Relaxed structures: amorphous In53Ge25Si13Sn9 oxide

A learned potential made each cell by melting and quenching, and DFT then relaxed it at 0 K.

A cell of the glass, with its volume free (Ge9In20O64Si5Sn3), relaxed in r2SCAN+rVV10:
101
Lattice="10.9997 0 0 0 10.9997 0 0 0 10.9997" pbc="T T T"
O 6.339 0.658 0.104
O 7.378 7.542 0.307
Ge 2.128 8.788 0.33
In 5.072 9.901 0.257
O 8.626 2.237 0.387
O 9.878 6.851 0.446
Ge 5.637 2.245 0.475
In 0.618 5.431 0.593
O 3.751 8.09 0.628
O 9.806 10.173 0.571
O 3.122 10.528 0.674
O 2.4 3.923 0.928
Ge 8.482 3.856 1.074
O 1.068 1.163 1.238
In 10.058 1.226 1.34
O 6.578 3.417 1.356
O 10.298 4.037 1.476
O 4.278 2.131 1.638
In 3.815 6.363 1.79
In 10.178 8.473 1.848
O 1.194 9.106 1.83
Si 6.916 7.622 1.869
O 6.053 9.014 1.988
Si 3.197 3.266 2.167
O 1.68 6.207 2.344
O 5.963 6.363 2.273
In 2.015 10.97 2.626
O 8.29 7.531 2.736
O 8.205 4.525 2.807
O 4.063 4.511 2.85
In 6.16 4.448 3.182
O 3.933 10.872 3.257
O 10.015 1.682 3.38
O 2.489 2.517 3.423
O 9.587 9.667 3.49
O 3.915 7.462 3.643
In 9.729 3.649 3.831
O 10.636 7.25 3.908
In 5.017 9.267 3.926
Ge 1.001 6.201 3.956
O 0.486 4.548 4.328
In 4.526 1.486 4.388
O 6.093 2.909 4.571
Sn 8.873 8.128 4.64
O 1.202 10.735 4.564
O 6.964 8.89 4.714
In 10.026 0.197 4.827
O 7.997 0.874 5.331
In 2.051 3.609 5.33
O 2.232 6.047 5.284
Ge 3.801 6.914 5.314
O 5.502 10.876 5.285
O 8.918 3.688 5.804
O 4.892 5.617 5.793
Ge 7.138 10.349 5.77
O 3.446 2.329 5.896
O 4.232 8.466 5.951
O 8.957 9.646 6.121
Sn 7.269 2.574 6.251
O 8.453 7.031 6.271
Ge 1.429 10.478 6.322
O 0.086 0.684 6.644
O 1.017 8.853 6.696
O 0.919 3.452 7.085
O 2.923 10.882 7.142
O 6.716 4.36 7.18
O 5.837 1.636 7.305
Si 5.242 5.079 7.343
In 8.665 5.307 7.374
O 6.677 9.863 7.458
O 0.062 6.313 7.61
In 3.841 1.759 7.847
In 4.369 9.407 7.815
O 3.995 4.191 7.869
In 8.404 8.572 7.925
O 8.219 1.782 7.986
In 10.29 2.014 8.031
Ge 0.468 4.741 8.197
O 5.558 6.321 8.322
O 3.208 7.631 8.489
O 9.867 4.032 8.6
In 1.037 7.957 8.595
Sn 6.728 0.642 8.877
O 8.441 6.769 9.013
O 4.764 0.059 9.097
O 10.165 8.995 9.072
O 2.364 2.183 9.221
O 8.184 10.381 9.468
Ge 4.507 7.06 9.578
O 5.433 8.572 9.642
O 10.634 0.683 9.651
O 1.361 4.801 9.68
O 1.716 9.642 9.793
O 5.093 2.808 9.938
In 3.308 3.982 9.931
Si 9.749 10.312 9.939
In 1.824 0.635 10.366
Si 8.484 6.551 10.631
O 4.237 5.732 10.712
O 1.356 7.272 10.701
O 8.092 5.001 10.813

A cell of the glass, with its volume free (Ge9In18O61Si5Sn3), relaxed in r2SCAN+rVV10:
96
Lattice="10.9188 0 0 0 10.9188 0 0 0 10.9188" pbc="T T T"
O 10.082 0.89 0.219
O 1.966 1.488 0.206
In 9.481 4.908 0.311
O 3.551 10.136 0.351
Ge 5.318 10.722 0.466
O 7.63 5.882 0.704
O 4.631 7.349 0.842
O 6.958 0.61 0.917
In 6.459 2.749 0.899
O 4.639 1.468 0.971
Sn 8.8 10.525 1.008
O 10.071 6.933 1.148
Ge 0.337 8.259 1.281
In 0.417 2.414 1.361
O 10.457 9.656 1.941
In 2.911 0.441 1.954
O 9.702 3.536 2.14
Sn 8.132 7.128 2.139
O 1.895 8.057 2.06
O 7.819 9.059 2.059
O 5.337 9.847 2.109
O 1.796 3.829 2.252
Ge 4.991 8.081 2.366
O 6.695 3.889 2.53
O 1.108 0.958 2.709
O 8.743 0.559 2.896
O 6.3 7.207 3.185
In 6.876 10.749 3.382
O 8.827 6.027 3.619
Si 1.724 4.531 3.693
O 3.836 8.215 3.653
In 10.557 0.124 3.793
O 3.682 0.465 3.898
Ge 9.792 3.596 3.919
O 2.427 5.984 3.899
O 0.157 7.71 3.923
Ge 1.988 7.689 3.858
O 6.182 1.737 3.974
Si 6.792 3.265 3.981
O 0.171 4.756 4.239
O 10.458 2.168 4.743
In 4.124 2.267 4.732
O 8.21 3.558 4.708
O 2.511 3.61 4.831
Ge 9.79 6.905 4.804
O 5.642 3.888 5.014
O 6.129 9.728 4.964
O 8.637 8.328 5.05
In 4.04 9.725 5.245
In 6.502 7.747 5.321
O 2.098 8.827 5.255
O 10.807 10.632 5.757
O 7.293 6.198 6.295
O 10.047 6.192 6.327
O 4.668 8.025 6.492
O 8.439 0.552 6.588
In 9.211 9.5 6.625
O 3.166 0.071 6.743
Sn 6.107 4.788 6.735
In 10.367 1.803 6.843
O 3.871 2.578 6.828
O 5.565 0.7 6.915
In 2.527 4.236 6.914
O 4.298 5.412 7.057
O 2.034 6.294 7.107
In 1.413 9.853 7.052
Si 4.101 1.129 7.553
Ge 3.597 7.112 7.592
Ge 7.078 0.336 7.65
O 0.669 3.513 7.65
O 9.05 3.107 7.775
In 0.211 6.884 7.879
O 10.632 8.833 7.912
O 7.335 9.493 7.934
O 0.644 0.604 8.175
O 2.614 8.572 8.285
O 6.419 3.906 8.431
Ge 7.822 2.93 8.922
O 4.052 1.217 9.127
O 7.214 1.263 9.122
Si 0.714 4.104 9.206
O 4.066 6.765 9.305
O 2.343 4.156 9.361
O 10.847 5.56 9.391
O 6.919 7.314 9.379
Si 7.174 8.876 9.516
O 5.82 9.675 10.042
In 0.735 0.047 10.114
O 8.506 9.378 10.286
In 3.506 2.769 10.393
In 5.735 5.97 10.44
In 3.16 8.327 10.363
O 10.872 3.429 10.477
O 8.059 3.404 10.585
O 1.026 8.866 10.634
O 5.078 4.045 10.892

A cell of the glass, with its volume free (Ge9In20O64Si4Sn4), relaxed in r2SCAN+rVV10:
101
Lattice="10.8766 0 0 0 10.8766 0 0 0 10.8766" pbc="T T T"
Sn 8.166 8.716 0.044
O 8.916 1.046 0.11
O 3.121 10.324 0.155
O 0.507 0.308 0.521
O 1.377 3.393 0.458
O 3.905 5.068 0.488
O 6.683 5.083 0.61
In 1.178 9.19 0.858
O 6.979 2.478 0.988
O 2.381 7.398 1.299
O 7.364 9.919 1.367
O 8.185 7.296 1.518
In 9.936 0.906 1.938
Si 1.525 3.147 2.029
O 2.545 1.865 2.065
In 6.312 6.45 2.051
O 5.331 8.342 2.25
O 5.267 0.182 2.401
O 10.554 8.961 2.358
Si 6.2 9.751 2.479
O 0.053 2.738 2.637
O 5.43 3.522 2.639
O 10.627 5.958 2.667
Ge 7.013 2.578 2.791
O 2.095 4.422 2.837
O 2.102 9.583 2.974
In 3.396 0.311 3.064
O 8.202 1.221 3.083
In 3.35 7.67 3.087
O 4.523 5.85 3.267
In 9.259 7.343 3.313
O 8.025 3.918 3.398
O 10.87 0.409 3.822
Ge 0.956 5.422 3.762
Si 4.748 4.367 3.865
Ge 0.445 9.575 3.862
O 6.823 9.627 4.037
O 7.105 6.699 4.057
O 1.904 6.765 4.4
O 6.247 1.889 4.52
O 3.727 3.324 4.634
In 0.052 2.378 4.716
O 9.84 8.857 4.734
O 3.995 8.499 4.875
In 7.73 0.469 5.016
Sn 7.728 4.93 5.047
O 3.763 0.541 5.138
O 0.512 4.399 5.134
O 5.752 4.575 5.215
O 9.273 6.114 5.215
In 5.935 8.022 5.225
Ge 4.701 2 5.388
O 1.158 9.31 5.559
O 9.116 2.073 5.725
O 1.444 1.681 6.067
In 2.753 7.488 6.299
Ge 10.257 9.259 6.498
O 8.69 10.236 6.509
In 2.288 10.684 6.704
In 10.479 5.691 6.802
O 4.674 6.618 6.814
O 4.906 2.501 7.04
O 8.034 4.261 6.997
O 6.377 0.318 7.057
O 6.742 8.346 7.123
Ge 9.066 2.835 7.321
In 4.726 4.57 7.269
O 1.291 6.655 7.403
O 9.801 7.873 7.43
O 10.671 3.655 7.58
Sn 1.803 2.65 7.735
O 3.219 9.087 7.658
Ge 7.371 9.903 7.688
O 0.201 10.388 7.665
O 2.789 4.279 7.944
O 2.972 0.994 8.314
O 8.813 1.729 8.621
In 5.504 7.425 8.609
In 5.14 1.062 8.722
O 5.794 5.097 8.995
O 9.788 5.753 9.029
In 0.225 7.497 9.08
O 0.733 2.043 9.318
O 5.117 9.807 9.259
O 8.065 10.027 9.269
In 10.204 0.184 9.469
O 6.623 2.487 9.517
Ge 3.373 9.296 9.523
In 7.838 5.414 9.715
O 1.609 8.884 9.705
O 7.184 7.399 9.815
In 0.038 4.146 9.948
O 3.852 7.499 9.888
O 1.29 5.918 10.159
O 4.165 2.278 10.288
Si 7.987 2.272 10.441
O 8.884 3.667 10.415
O 10.085 8.86 10.472
In 2.304 1.384 10.706
Sn 5.351 3.763 10.808
Ge 2.84 6.313 10.849

A cell of the glass, with its volume free (Ge9In20O64Si5Sn3), relaxed in r2SCAN+rVV10:
101
Lattice="10.8586 0 0 0 10.8586 0 0 0 10.8586" pbc="T T T"
Si 0.175 4.061 0.023
O 6.833 6.18 0.208
In 5.435 4.153 0.383
In 0.65 1.157 0.478
O 7.07 9.09 0.529
O 2.441 10.704 0.52
O 3.248 8.083 0.555
In 5.348 7.653 0.675
O 1.059 5.248 0.769
O 9.376 7.308 0.928
O 7.832 1.535 1.084
O 10.333 3.047 1.17
O 4.266 5.702 1.209
Si 8.089 6.353 1.216
O 10.059 10.713 1.354
O 0.714 8.616 1.541
Ge 2.342 9.225 1.507
O 5.056 0.571 1.649
O 8.826 4.971 1.579
Sn 8.38 3.116 2.212
O 6.429 3.821 2.215
O 1.47 1.708 2.298
In 0.196 6.701 2.269
In 6.511 10.307 2.404
O 7.387 6.997 2.582
O 5.236 8.644 2.582
Ge 3.492 5.569 2.782
O 2.324 6.866 2.911
Si 9.678 10.699 2.942
In 0.922 3.52 3.008
O 3.023 3.907 3.096
O 8.402 9.649 3.167
O 2.75 9.687 3.176
O 9.148 1.334 3.351
O 10.754 5.117 3.603
In 1.972 0.609 3.897
O 4.735 6.11 3.937
In 6.578 5.008 3.969
O 9.976 7.723 4.014
Ge 8.193 7.765 3.978
O 0.083 10.383 3.971
In 3.948 8.116 4.074
O 8.315 3.607 4.177
O 6.335 0.743 4.442
O 8.002 6.212 4.913
O 3.648 1.246 4.969
O 1.267 2.463 4.975
O 6.908 8.501 4.992
In 8.146 1.76 5.24
In 3.323 3.51 5.227
O 5.448 3.712 5.189
In 0.421 8.77 5.343
O 2.252 5.229 5.361
Si 5.096 0.748 5.514
In 9.821 5.385 5.496
O 2.47 8.136 5.532
O 5.048 10.004 6.064
O 9.971 1.539 6.301
Si 0.408 2.496 6.417
O 0.354 6.93 6.363
Ge 6.807 9.546 6.359
Ge 2.229 6.541 6.487
O 8.053 10.726 6.468
O 10.765 3.979 6.751
O 5.433 1.566 6.87
O 7.575 3.023 6.879
Ge 5.808 3.345 6.896
O 4.092 6.662 6.94
O 0.247 10.035 6.984
O 3.942 3.722 7.32
O 1.427 1.835 7.535
O 8.934 5.852 7.492
In 9.522 0.247 7.985
O 6.096 4.814 7.954
O 6.55 8.865 7.985
In 4.435 8.584 8.102
O 1.903 5.938 8.187
O 2.482 8.871 8.191
Ge 4.501 5.53 8.303
Sn 1.702 10.642 8.251
In 10.662 6.378 8.42
In 8.44 4.119 8.463
O 3.303 0.746 8.942
In 2.914 2.86 8.987
O 9.063 1.947 9.176
O 8.679 9.677 9.346
O 4.656 6.971 9.434
O 6.549 0.627 9.624
O 0.248 10.813 9.623
O 10.091 4.697 9.746
O 3.647 4.754 9.689
Ge 6.913 9.703 9.726
O 0.528 7.644 9.825
O 5.04 9.559 9.939
O 7.117 3.497 10.059
Ge 7.669 1.842 10.239
In 2.399 6.577 10.225
O 1.219 2.935 10.26
O 4.368 2.479 10.549
Sn 4.35 0.499 10.706
In 10.138 9.022 10.797

A cell of the glass, with its volume free (Ge9In18O61Si5Sn3), relaxed in r2SCAN+rVV10:
96
Lattice="10.642 0 0 0 10.642 0 0 0 10.642" pbc="T T T"
O 10.629 0.149 0.231
Si 0.135 3.191 0.179
O 4.125 3.363 0.327
O 8.565 4.989 0.318
O 8.796 8.496 0.558
In 6.778 1.374 0.664
Sn 3.123 1.629 0.752
Ge 3.256 4.829 0.854
In 5.851 7.26 0.889
O 3.967 6.432 1.099
O 3.258 9.354 1.123
Ge 9.571 9.948 1.289
O 1.661 5.415 1.38
O 4.9 0.925 1.488
In 2.164 7.625 1.518
O 10.496 3.595 1.717
O 6.853 3.158 1.799
Ge 7.852 4.606 1.839
O 8.168 0.276 1.909
O 10.23 6.365 2.115
O 6.557 5.761 2.265
O 2.205 1.594 2.447
Si 0.432 4.974 2.394
O 5.664 8.389 2.568
O 0.054 9.506 2.574
O 3.385 4.148 2.68
In 4.797 10.151 2.997
In 5.354 4.038 3.324
O 8.716 4.762 3.39
O 1.733 7.502 3.543
O 8.265 8.519 3.632
In 1.103 0.484 3.736
In 10.157 7.757 3.719
O 0.92 4.591 3.866
O 3.059 9.735 3.904
In 8.068 10.621 4.05
In 6.585 7.311 4.09
Ge 2.447 3.569 4.256
O 5.983 0.685 4.394
O 9.784 1.071 4.407
O 4.923 5.962 4.38
O 4.133 2.685 4.493
O 6.799 3.499 4.666
Si 2.314 8.542 4.696
Si 7.975 4.539 4.858
O 1.528 2.222 5.006
O 1.01 9.463 5.156
O 5.902 8.79 5.389
O 7.525 5.976 5.539
Ge 4.889 1.524 5.591
O 2.741 4.697 5.627
O 9.169 4.05 5.829
Ge 3.871 6.017 5.77
O 10.225 7.363 5.757
O 3.035 7.621 5.836
In 10.284 2.286 6.026
O 8.306 9.96 6.076
O 3.681 0.459 6.231
Si 6.828 9.403 6.521
In 10.348 5.593 6.673
In 10.339 9.235 6.792
O 5.645 2.419 6.939
O 4.711 5.783 7.301
O 0.311 0.784 7.383
O 6.153 10.572 7.44
O 0.259 3.69 7.584
O 7.048 8.249 7.648
In 2.393 0.724 7.748
O 8.396 2.051 7.734
O 1.525 5.937 7.738
In 6.804 6.225 7.693
O 1.612 9.22 7.882
Ge 6.744 1.46 8.086
O 2.824 2.958 8.116
O 9.077 5.955 8.36
In 4.711 3.762 8.635
Ge 1.668 4.274 8.617
O 6.669 4.437 8.633
O 9.435 9.168 8.65
Sn 2.179 7.535 8.696
In 8.658 3.938 8.889
In 9.753 0.666 9.094
O 3.966 8.133 9.222
O 5.885 2.071 9.5
Sn 7.594 8.935 9.504
O 7.711 0.326 9.637
O 2.99 5.156 9.625
O 3.399 0.445 9.679
O 0.345 4.578 9.925
O 7.033 7.032 9.887
O 9.435 2.497 10.211
Ge 4.123 9.551 10.245
O 1.496 2.416 10.45
In 9.744 6.655 10.424
O 1.037 7.537 10.357
O 5.842 9.416 10.577

A cell of the glass, with its volume free (Ge9In20O64Si4Sn4), relaxed in r2SCAN+rVV10:
101
Lattice="10.9628 0 0 0 10.9628 0 0 0 10.9628" pbc="T T T"
O 4.248 1.225 0.041
O 10.518 2.342 0.125
O 6.915 3.014 0.137
In 4.817 8.093 0.125
O 8.408 5.52 0.234
In 10.206 0.337 0.51
O 5.563 5.22 0.489
Sn 2.774 0.369 1.087
O 0.149 6.252 1.139
O 7.359 9.263 1.1
O 4.116 9.772 1.244
O 2.248 2.345 1.253
Si 8.87 8.571 1.388
O 8.348 0.916 1.593
Ge 7.347 2.34 1.648
O 2.963 5.043 1.552
In 9.459 5.256 2.046
O 2.21 7.795 1.99
O 9.863 9.718 1.98
Ge 1.645 6.128 2.097
O 4.96 7.377 2.186
O 0.224 1.09 2.27
Si 0.96 2.547 2.296
O 0.21 3.927 2.31
In 4.944 5.253 2.45
O 8.545 7.342 2.388
In 6.557 10.6 2.458
O 5.93 1.625 2.556
O 8.079 3.624 2.593
Sn 3.567 8.835 3.022
O 2.512 10.72 2.993
In 9.739 0.345 3.582
In 6.766 7.617 3.582
O 4.442 3.654 3.675
O 1.772 2.361 3.797
O 6.496 5.605 3.849
O 5.407 9.394 3.767
O 1.548 5.761 3.852
O 7.805 0.045 4.085
O 9.44 5.401 4.13
O 9.873 2.27 4.532
Ge 1.974 0.748 4.584
Sn 8.522 3.723 4.622
In 5.277 1.891 4.68
In 2.732 4.166 4.736
O 0.497 10.669 4.739
O 2.685 8.433 4.89
O 3.683 0.44 5.04
O 4.065 6.041 5.196
O 7.772 8.426 5.161
O 6.852 3.069 5.358
In 0.08 5.647 5.445
In 5.676 4.812 5.665
In 7.537 10.334 6.02
Ge 3.579 7.455 6.112
O 10.544 7.516 6.067
In 0.774 9.151 6.113
O 4.193 3.269 6.187
O 1.248 4.125 6.188
O 5.838 0.453 6.302
O 1.731 1.418 6.325
In 10.834 2.433 6.378
O 9.493 4.193 6.486
O 9.203 0.543 6.605
O 4.951 8.454 6.6
O 7.293 5.616 6.658
Sn 4.217 10.325 6.682
In 8.509 7.447 6.762
O 2.483 9.463 7.262
O 2.603 6.699 7.356
In 3.12 2.488 7.741
O 8.103 9.251 7.79
Ge 8.32 4.707 7.876
O 0.005 9.848 8.012
Ge 9.727 0.119 8.203
O 7.951 3.008 8.224
O 3.828 0.482 8.354
O 10.676 1.705 8.366
O 8.996 6.294 8.409
Si 2.45 6.731 9.004
O 6.551 1.153 9.185
O 4.734 3.155 9.184
O 10.583 4.471 9.176
O 6.813 4.87 9.206
In 1.666 9.427 9.236
O 0.945 7.365 9.255
O 1.974 2.74 9.444
Ge 6.544 2.957 9.352
Ge 0.2 2.915 9.619
O 3.314 8.003 9.646
Ge 5.062 0.442 9.663
O 2.793 5.354 9.651
In 7.622 9.152 9.789
O 5.562 9.73 9.815
O 9.03 10.851 9.795
In 10.263 6.357 10.1
O 6.572 7.283 10.26
Si 6.885 5.704 10.62
In 3.4 3.758 10.779
O 9.333 8.201 10.819
O 1.323 10.647 10.846
